Relaxed structures from a DFT study of interstitial Mg at the threading edge (a-type) dislocation in GaN (P63mc)

They can include metastable forms and reference structures, such as a clean host or a free molecule. Learned potentials proposed many of the starting structures, and made any amorphous part.

The defect in the dipole's cell (Ga340MgN340), relaxed in r2SCAN:
681
Lattice="27.1075 0 -0.0001 1.6682 27.6389 -0.0003 0 0 10.3674" pbc="T T T"
Ga 19.536 0.153 0.004
Ga 22.924 0.279 0.006
Ga 26.32 0.454 0.004
Ga 2.598 0.614 0.001
Ga 21.189 2.91 0.001
Ga 24.535 3.023 0
Ga 21.154 8.391 -0.001
Ga 24.284 8.465 -0.001
Ga 19.604 11.166 -0.001
Ga 22.671 11.204 0.001
Ga 25.71 11.347 0
Ga 21.126 13.952 0
Ga 24.137 14.088 0.001
Ga 27.127 14.298 0
Ga 22.575 16.828 0.003
Ga 25.549 17.042 0.005
Ga 1.446 17.242 0.002
Ga 4.498 17.371 -0.001
Ga 21.031 19.767 0.023
Ga 23.901 19.778 0.004
Ga 26.92 19.962 0.006
Ga 2.9 20.098 0.003
Ga 21.664 22.145 0.032
Ga 25.042 22.619 -0.001
Ga 28.27 22.771 0.003
Ga 4.389 22.881 -0.001
Ga 19.528 24.993 0.008
Ga 22.992 25.13 0.01
Ga 26.414 25.37 0.005
Ga 2.661 25.52 0.002
N 18.022 8.403 1.947
N 21.153 8.393 1.948
N 14.921 8.506 1.945
N 24.286 8.47 1.948
N 27.389 8.627 1.944
N 11.89 8.705 1.939
N 3.294 8.847 1.93
N 9.055 9.108 1.897
N 6.11 9.217 1.882
N 16.555 11.25 1.936
N 19.604 11.172 1.94
N 22.667 11.211 1.942
N 13.555 11.443 1.935
N 25.705 11.361 1.942
N 1.595 11.577 1.937
N 10.63 11.748 1.923
N 4.535 11.848 1.919
N 7.6 11.919 1.916
N 18.092 13.977 1.926
N 21.122 13.951 1.934
N 24.13 14.097 1.94
N 15.105 14.176 1.928
N 27.115 14.32 1.942
N 12.15 14.45 1.929
N 2.992 14.54 1.934
N 6.047 14.649 1.93
N 9.125 14.621 1.928
N 19.597 16.667 1.908
N 22.578 16.806 1.935
N 16.625 16.873 1.912
N 25.542 17.066 1.947
N 13.678 17.177 1.926
N 1.439 17.26 1.942
N 10.653 17.348 1.931
N 4.494 17.384 1.939
N 7.58 17.414 1.936
N 18.154 19.494 1.866
N 23.906 19.803 1.95
N 15.268 19.905 1.915
N 26.924 19.974 1.948
N 2.901 20.104 1.946
N 12.231 20.078 1.929
N 6.02 20.17 1.943
N 9.141 20.163 1.938
N 17.136 22.569 1.889
N 13.977 22.763 1.925
N 7.604 22.913 1.949
N 10.804 22.874 1.942
N 19.532 0.137 1.975
N 16.176 0.186 1.97
N 22.937 0.272 1.969
N 12.747 0.42 1.963
N 26.325 0.425 1.964
N 2.599 0.584 1.964
N 9.337 0.644 1.965
N 5.977 0.706 1.967
N 17.875 2.884 1.963
N 21.186 2.89 1.965
N 14.545 2.98 1.964
N 24.54 3.003 1.962
N 0.807 3.15 1.962
N 11.136 3.198 1.966
N 4.218 3.327 1.966
N 7.675 3.448 1.978
N 19.545 5.615 1.958
N 16.29 5.659 1.958
N 22.803 5.653 1.958
N 12.996 5.792 1.962
N 26.095 5.768 1.958
N 2.32 5.934 1.96
N 9.594 6.065 1.973
N 5.744 6.205 1.968
N 20.991 19.535 2
N 21.825 22.449 2.011
N 25.063 22.625 1.961
N 28.274 22.763 1.957
N 4.39 22.872 1.953
N 19.509 24.98 1.988
N 23.04 25.187 1.976
N 15.995 25.292 1.958
N 26.428 25.349 1.966
N 2.664 25.497 1.96
N 12.602 25.514 1.953
N 5.985 25.609 1.959
N 9.285 25.619 1.957
Ga 23.519 21.627 2.543
Ga 16.198 2.048 2.591
Ga 19.528 1.997 2.593
Ga 22.89 2.106 2.594
Ga 12.799 2.262 2.592
Ga 26.261 2.253 2.595
Ga 2.547 2.42 2.595
Ga 9.367 2.498 2.596
Ga 5.962 2.563 2.596
Ga 17.907 4.73 2.592
Ga 21.181 4.736 2.592
Ga 14.615 4.825 2.591
Ga 24.478 4.837 2.592
Ga 0.696 4.979 2.592
Ga 11.243 5.034 2.596
Ga 4.096 5.162 2.594
Ga 7.713 5.305 2.635
Ga 16.435 7.499 2.592
Ga 19.582 7.457 2.593
Ga 22.742 7.493 2.593
Ga 13.326 7.621 2.593
Ga 25.894 7.601 2.593
Ga 1.885 7.749 2.592
Ga 10.293 7.835 2.596
Ga 4.875 7.952 2.589
Ga 18.057 10.238 2.591
Ga 21.147 10.227 2.593
Ga 14.996 10.343 2.59
Ga 24.23 10.306 2.594
Ga 11.99 10.547 2.587
Ga 27.275 10.464 2.592
Ga 3.161 10.678 2.586
Ga 9.071 10.91 2.588
Ga 6.08 10.992 2.584
Ga 19.602 12.994 2.588
Ga 22.665 13.037 2.592
Ga 16.548 13.075 2.584
Ga 25.686 13.197 2.592
Ga 13.548 13.28 2.583
Ga 1.568 13.414 2.589
Ga 10.592 13.565 2.586
Ga 4.544 13.651 2.589
Ga 7.579 13.715 2.587
Ga 18.068 15.783 2.575
Ga 21.125 15.759 2.588
Ga 24.13 15.925 2.587
Ga 15.07 15.999 2.578
Ga 27.103 16.16 2.592
Ga 12.117 16.278 2.581
Ga 2.997 16.361 2.591
Ga 9.1 16.437 2.587
Ga 6.043 16.464 2.589
Ga 19.612 18.441 2.55
Ga 22.523 18.628 2.557
Ga 16.596 18.664 2.569
Ga 25.467 18.906 2.598
Ga 13.69 19.012 2.573
Ga 1.393 19.09 2.593
Ga 4.475 19.209 2.591
Ga 7.577 19.24 2.587
Ga 10.662 19.175 2.583
Ga 18.103 21.178 2.593
Ga 15.437 21.737 2.568
Ga 26.71 21.794 2.588
Ga 2.805 21.931 2.59
Ga 12.352 21.906 2.578
Ga 6.004 22 2.588
Ga 9.191 21.993 2.583
Ga 21.404 24.211 2.58
Ga 17.656 24.343 2.58
Ga 24.79 24.433 2.592
Ga 14.232 24.583 2.574
Ga 28.139 24.586 2.591
Ga 4.347 24.704 2.589
Ga 7.632 24.748 2.586
Ga 10.912 24.707 2.581
Ga 19.52 26.882 2.59
Ga 22.943 27.013 2.588
Ga 16.078 27.129 2.587
Ga 26.338 27.172 2.596
Ga 2.611 27.326 2.593
Ga 5.976 27.45 2.591
Ga 12.663 27.353 2.587
Ga 9.309 27.463 2.589
Ga 7.549 8.412 2.716
Mg 20.714 21.196 3.073
N 18.8 21.324 4.33
N 24.474 4.856 4.549
N 0.687 4.999 4.549
N 16.441 7.497 4.538
N 19.583 7.457 4.54
N 22.74 7.495 4.54
N 13.339 7.612 4.534
N 25.883 7.598 4.536
N 1.86 7.735 4.529
N 10.318 7.812 4.526
N 4.833 7.923 4.515
N 7.536 8.124 4.516
N 18.053 10.228 4.533
N 21.147 10.217 4.535
N 14.988 10.328 4.53
N 24.235 10.292 4.535
N 27.281 10.444 4.532
N 11.979 10.528 4.527
N 3.166 10.659 4.524
N 9.052 10.862 4.508
N 6.09 10.955 4.499
N 19.596 12.98 4.527
N 22.674 13.017 4.531
N 16.532 13.06 4.523
N 25.705 13.17 4.532
N 13.533 13.265 4.524
N 1.584 13.392 4.53
N 10.574 13.539 4.519
N 4.558 13.63 4.519
N 7.576 13.694 4.515
N 21.129 15.735 4.525
N 18.051 15.769 4.509
N 24.162 15.885 4.526
N 15.072 16.002 4.517
N 27.12 16.137 4.535
N 3.011 16.344 4.53
N 12.108 16.259 4.521
N 6.048 16.449 4.526
N 9.095 16.421 4.523
N 19.601 18.415 4.48
N 22.589 18.562 4.499
N 16.681 18.721 4.498
N 25.471 18.884 4.542
N 13.719 18.999 4.516
N 1.397 19.077 4.539
N 4.48 19.201 4.536
N 7.583 19.232 4.532
N 10.673 19.165 4.527
N 23.433 21.574 4.536
N 15.629 21.72 4.52
N 26.683 21.789 4.55
N 2.798 21.934 4.547
N 12.412 21.901 4.533
N 6.01 22.003 4.543
N 9.211 21.994 4.539
N 17.686 24.347 4.547
N 14.254 24.58 4.541
N 10.924 24.715 4.544
N 7.638 24.759 4.548
N 19.531 2.023 4.559
N 16.194 2.071 4.558
N 22.89 2.134 4.555
N 12.798 2.289 4.557
N 26.258 2.282 4.555
N 2.546 2.449 4.558
N 9.366 2.518 4.565
N 5.965 2.583 4.565
N 17.909 4.745 4.551
N 14.618 4.843 4.552
N 21.182 4.753 4.55
N 11.245 5.059 4.559
N 4.091 5.186 4.557
N 7.701 5.316 4.59
N 21.337 24.239 4.571
N 24.77 24.442 4.566
N 28.133 24.604 4.555
N 4.349 24.719 4.551
N 19.521 26.913 4.568
N 22.935 27.049 4.56
N 16.081 27.15 4.555
N 26.333 27.199 4.559
N 2.61 27.353 4.556
N 12.667 27.37 4.553
N 5.979 27.471 4.556
N 9.312 27.48 4.554
Ga 18.277 19.589 5.132
Ga 17.401 22.511 5.121
Ga 16.174 0.218 5.184
Ga 19.536 0.174 5.19
Ga 22.939 0.305 5.194
Ga 12.748 0.448 5.181
Ga 26.322 0.454 5.189
Ga 2.598 0.613 5.185
Ga 5.976 0.725 5.182
Ga 9.338 0.663 5.181
Ga 17.877 2.906 5.183
Ga 21.191 2.916 5.185
Ga 14.544 3.007 5.181
Ga 24.54 3.03 5.185
Ga 0.803 3.179 5.183
Ga 11.135 3.229 5.18
Ga 4.216 3.36 5.18
Ga 7.673 3.458 5.181
Ga 19.548 5.625 5.181
Ga 16.295 5.668 5.179
Ga 22.804 5.666 5.181
Ga 13.001 5.803 5.175
Ga 26.09 5.781 5.178
Ga 2.311 5.946 5.17
Ga 9.59 6.083 5.17
Ga 5.751 6.246 5.164
Ga 18.024 8.398 5.183
Ga 21.154 8.389 5.183
Ga 14.924 8.494 5.182
Ga 24.286 8.463 5.183
Ga 27.382 8.612 5.182
Ga 11.894 8.685 5.181
Ga 3.28 8.825 5.177
Ga 9.015 9.05 5.166
Ga 6.126 9.166 5.155
Ga 16.547 11.235 5.182
Ga 19.603 11.16 5.184
Ga 22.673 11.197 5.186
Ga 25.715 11.341 5.184
Ga 13.545 11.426 5.178
Ga 1.601 11.556 5.18
Ga 10.605 11.718 5.174
Ga 4.549 11.822 5.174
Ga 7.593 11.895 5.173
Ga 21.128 13.928 5.187
Ga 18.083 13.96 5.182
Ga 24.15 14.066 5.189
Ga 15.094 14.166 5.174
Ga 27.13 14.298 5.183
Ga 12.129 14.426 5.175
Ga 3.006 14.52 5.182
Ga 6.049 14.633 5.178
Ga 9.113 14.603 5.177
Ga 19.59 16.631 5.196
Ga 22.617 16.741 5.201
Ga 16.638 16.89 5.168
Ga 25.557 17.042 5.19
Ga 1.449 17.242 5.188
Ga 13.669 17.156 5.171
Ga 10.646 17.332 5.177
Ga 4.499 17.372 5.183
Ga 7.578 17.404 5.18
Ga 23.89 19.762 5.218
Ga 15.307 19.882 5.162
Ga 26.917 19.957 5.196
Ga 2.898 20.097 5.188
Ga 12.251 20.062 5.173
Ga 6.022 20.166 5.183
Ga 9.148 20.156 5.178
Ga 25.031 22.614 5.205
Ga 14.071 22.745 5.164
Ga 28.256 22.77 5.19
Ga 4.386 22.879 5.184
Ga 7.612 22.918 5.18
Ga 10.835 22.874 5.174
Ga 19.526 25.04 5.204
Ga 23.044 25.24 5.221
Ga 16.01 25.307 5.176
Ga 26.42 25.369 5.195
Ga 2.66 25.518 5.187
Ga 12.613 25.525 5.175
Ga 5.985 25.625 5.182
Ga 9.289 25.632 5.179
Ga 21.066 19.124 5.382
Ga 22.011 22.611 5.382
N 18.219 19.583 7.045
N 12.751 0.414 7.146
N 26.323 0.422 7.148
N 2.599 0.583 7.147
N 9.34 0.64 7.149
N 17.875 2.885 7.148
N 21.187 2.891 7.149
N 14.546 2.98 7.148
N 24.539 3.002 7.147
N 0.806 3.149 7.145
N 11.137 3.196 7.15
N 4.218 3.325 7.149
N 19.545 5.616 7.142
N 16.29 5.66 7.142
N 22.803 5.654 7.142
N 12.996 5.792 7.146
N 26.095 5.768 7.142
N 2.319 5.933 7.144
N 18.022 8.406 7.131
N 21.152 8.394 7.132
N 14.921 8.508 7.129
N 24.286 8.47 7.132
N 27.389 8.627 7.128
N 11.892 8.707 7.122
N 3.294 8.846 7.113
N 9.056 9.108 7.081
N 6.111 9.217 7.066
N 19.605 11.176 7.124
N 22.667 11.214 7.126
N 16.557 11.256 7.122
N 13.558 11.448 7.119
N 25.705 11.362 7.127
N 1.595 11.576 7.12
N 10.63 11.749 7.107
N 4.536 11.848 7.102
N 7.601 11.919 7.1
N 18.097 13.991 7.114
N 21.122 13.96 7.118
N 24.131 14.098 7.125
N 15.112 14.188 7.112
N 27.116 14.319 7.124
N 2.993 14.54 7.118
N 12.152 14.452 7.113
N 6.048 14.649 7.114
N 9.127 14.621 7.112
N 19.602 16.705 7.113
N 22.589 16.818 7.126
N 16.645 16.904 7.097
N 25.546 17.061 7.128
N 13.684 17.181 7.111
N 1.441 17.26 7.126
N 10.657 17.349 7.116
N 4.496 17.384 7.123
N 7.582 17.415 7.119
N 21.035 19.525 7.127
N 23.912 19.794 7.137
N 15.289 19.903 7.098
N 26.928 19.972 7.132
N 2.903 20.103 7.13
N 12.246 20.075 7.113
N 6.023 20.17 7.127
N 9.148 20.162 7.122
N 17.312 22.514 7.068
N 25.032 22.599 7.143
N 14.043 22.743 7.111
N 28.267 22.759 7.138
N 4.39 22.871 7.136
N 7.611 22.911 7.132
N 10.827 22.868 7.126
N 16.007 25.274 7.14
N 2.663 25.494 7.144
N 12.611 25.504 7.137
N 5.986 25.607 7.142
N 9.289 25.615 7.14
N 19.533 0.14 7.158
N 16.178 0.184 7.154
N 22.934 0.27 7.155
N 5.978 0.705 7.151
N 7.676 3.447 7.162
N 9.595 6.065 7.156
N 5.744 6.205 7.152
N 21.853 22.454 7.174
N 19.513 24.984 7.175
N 23.026 25.184 7.177
N 26.422 25.34 7.15
Ga 16.659 18.719 7.741
Ga 15.555 21.723 7.736
Ga 16.198 2.046 7.776
Ga 19.529 1.997 7.779
Ga 22.889 2.103 7.781
Ga 12.801 2.259 7.776
Ga 26.26 2.251 7.779
Ga 2.547 2.419 7.779
Ga 9.368 2.496 7.779
Ga 5.963 2.562 7.78
Ga 17.907 4.731 7.776
Ga 21.181 4.736 7.777
Ga 14.616 4.825 7.775
Ga 24.477 4.836 7.777
Ga 0.695 4.978 7.775
Ga 11.244 5.033 7.78
Ga 4.096 5.162 7.778
Ga 7.714 5.304 7.818
Ga 16.436 7.501 7.776
Ga 19.582 7.458 7.777
Ga 22.742 7.494 7.777
Ga 13.327 7.622 7.777
Ga 25.893 7.601 7.777
Ga 1.885 7.748 7.776
Ga 10.294 7.835 7.779
Ga 4.875 7.951 7.773
Ga 18.058 10.241 7.776
Ga 21.146 10.229 7.777
Ga 14.998 10.347 7.774
Ga 24.229 10.307 7.779
Ga 11.993 10.549 7.771
Ga 27.275 10.464 7.776
Ga 3.161 10.677 7.77
Ga 9.072 10.91 7.772
Ga 6.08 10.992 7.768
Ga 19.604 13.001 7.775
Ga 22.663 13.041 7.779
Ga 16.553 13.084 7.77
Ga 25.687 13.198 7.778
Ga 13.554 13.287 7.766
Ga 1.568 13.414 7.773
Ga 10.595 13.566 7.77
Ga 4.545 13.651 7.773
Ga 7.58 13.716 7.771
Ga 18.077 15.804 7.773
Ga 21.128 15.773 7.779
Ga 24.132 15.928 7.787
Ga 15.088 16.019 7.76
Ga 27.105 16.158 7.778
Ga 12.123 16.28 7.766
Ga 2.999 16.361 7.776
Ga 9.103 16.438 7.77
Ga 6.045 16.464 7.773
Ga 19.636 18.511 7.802
Ga 22.533 18.656 7.832
Ga 25.474 18.9 7.785
Ga 13.712 19.016 7.76
Ga 1.395 19.09 7.78
Ga 4.478 19.21 7.775
Ga 7.581 19.24 7.771
Ga 10.671 19.176 7.766
Ga 23.459 21.583 7.817
Ga 26.696 21.792 7.778
Ga 2.802 21.93 7.773
Ga 12.389 21.903 7.754
Ga 6.008 22 7.77
Ga 9.203 21.993 7.765
Ga 21.355 24.154 7.846
Ga 17.674 24.324 7.763
Ga 24.778 24.414 7.782
Ga 14.244 24.569 7.76
Ga 28.136 24.582 7.777
Ga 4.347 24.703 7.773
Ga 7.634 24.746 7.77
Ga 10.918 24.703 7.765
Ga 19.525 26.881 7.782
Ga 22.937 27.005 7.794
Ga 16.083 27.119 7.769
Ga 26.335 27.166 7.781
Ga 2.61 27.324 7.777
Ga 12.667 27.347 7.769
Ga 5.976 27.449 7.774
Ga 9.311 27.461 7.772
Ga 7.55 8.412 7.899
Ga 18.468 21.246 7.882
N 19.531 2.012 9.745
N 16.195 2.067 9.742
N 22.884 2.12 9.742
N 12.796 2.293 9.74
N 26.258 2.282 9.738
N 2.546 2.451 9.741
N 9.365 2.521 9.748
N 5.964 2.584 9.749
N 17.91 4.742 9.735
N 21.181 4.749 9.735
N 14.619 4.843 9.735
N 24.472 4.852 9.733
N 0.686 5 9.733
N 11.245 5.061 9.742
N 4.09 5.187 9.741
N 16.442 7.497 9.722
N 19.584 7.457 9.724
N 22.739 7.494 9.724
N 13.341 7.612 9.717
N 25.881 7.597 9.72
N 1.859 7.736 9.713
N 10.318 7.812 9.709
N 4.832 7.923 9.698
N 7.535 8.124 9.7
N 18.054 10.23 9.717
N 21.146 10.22 9.719
N 14.991 10.331 9.714
N 24.232 10.295 9.719
N 27.277 10.447 9.716
N 11.979 10.527 9.711
N 3.165 10.659 9.707
N 9.051 10.861 9.692
N 6.089 10.955 9.682
N 19.599 12.988 9.712
N 22.668 13.025 9.716
N 16.542 13.07 9.708
N 25.696 13.178 9.717
N 13.533 13.261 9.707
N 1.581 13.391 9.714
N 10.573 13.537 9.703
N 4.556 13.629 9.703
N 7.575 13.693 9.699
N 18.077 15.801 9.701
N 21.128 15.753 9.705
N 24.134 15.91 9.721
N 15.066 15.991 9.697
N 27.116 16.134 9.72
N 3.009 16.343 9.714
N 12.105 16.256 9.705
N 6.047 16.448 9.71
N 9.093 16.42 9.707
N 19.655 18.522 9.711
N 22.522 18.628 9.746
N 16.638 18.693 9.669
N 25.485 18.872 9.724
N 13.7 18.995 9.702
N 1.402 19.075 9.724
N 4.481 19.2 9.719
N 7.58 19.231 9.715
N 10.664 19.163 9.71
N 18.531 21.327 9.703
N 15.521 21.728 9.691
N 26.721 21.795 9.735
N 2.81 21.934 9.729
N 12.373 21.902 9.71
N 6.01 22.003 9.725
N 9.199 21.994 9.72
N 17.647 24.356 9.732
N 24.779 24.45 9.747
N 14.238 24.591 9.726
N 28.136 24.608 9.74
N 4.35 24.721 9.735
N 10.917 24.718 9.728
N 7.636 24.761 9.731
N 16.073 27.159 9.735
N 26.334 27.201 9.742
N 2.611 27.356 9.739
N 12.662 27.377 9.735
N 5.978 27.473 9.739
N 9.31 27.483 9.738
N 7.7 5.317 9.773
N 23.565 21.592 9.753
N 21.307 24.131 9.803
N 19.518 26.894 9.757
N 22.923 27.001 9.758
Ga 5.751 6.247 10.347
Ga 9.015 9.05 10.349
Ga 6.126 9.166 10.339
Ga 16.63 16.881 10.343
Ga 18.215 19.572 10.312
Ga 15.288 19.887 10.331
Ga 17.239 22.532 10.3
Ga 14.014 22.753 10.333
Ga 16.176 0.21 10.364
Ga 12.745 0.453 10.363
Ga 5.974 0.726 10.366
Ga 9.336 0.666 10.364
Ga 17.878 2.901 10.366
Ga 14.545 3.006 10.364
Ga 0.802 3.179 10.366
Ga 11.134 3.231 10.364
Ga 4.216 3.361 10.363
Ga 7.672 3.459 10.365
Ga 19.549 5.624 10.365
Ga 16.297 5.668 10.363
Ga 22.803 5.664 10.364
Ga 13.002 5.803 10.358
Ga 26.088 5.779 10.361
Ga 2.31 5.946 10.354
Ga 9.589 6.084 10.353
Ga 18.025 8.399 10.366
Ga 14.925 8.495 10.365
Ga 27.38 8.613 10.365
Ga 11.894 8.685 10.364
Ga 3.279 8.825 10.36
Ga 16.551 11.242 10.364
Ga 13.545 11.424 10.361
Ga 1.6 11.556 10.363
Ga 10.605 11.717 10.357
Ga 4.548 11.822 10.358
Ga 7.593 11.894 10.357
Ga 18.094 13.985 10.361
Ga 15.093 14.161 10.356
Ga 12.129 14.424 10.358
Ga 3.004 14.519 10.365
Ga 6.048 14.633 10.362
Ga 9.113 14.602 10.36
Ga 19.626 16.73 10.353
Ga 13.667 17.154 10.351
Ga 10.644 17.331 10.359
Ga 7.577 17.403 10.363
Ga 12.238 20.064 10.353
Ga 6.021 20.166 10.366
Ga 9.142 20.156 10.361
Ga 7.607 22.919 10.362
Ga 10.814 22.877 10.355
Ga 15.998 25.321 10.357
Ga 12.604 25.534 10.358
Ga 5.984 25.627 10.365
Ga 9.285 25.635 10.362
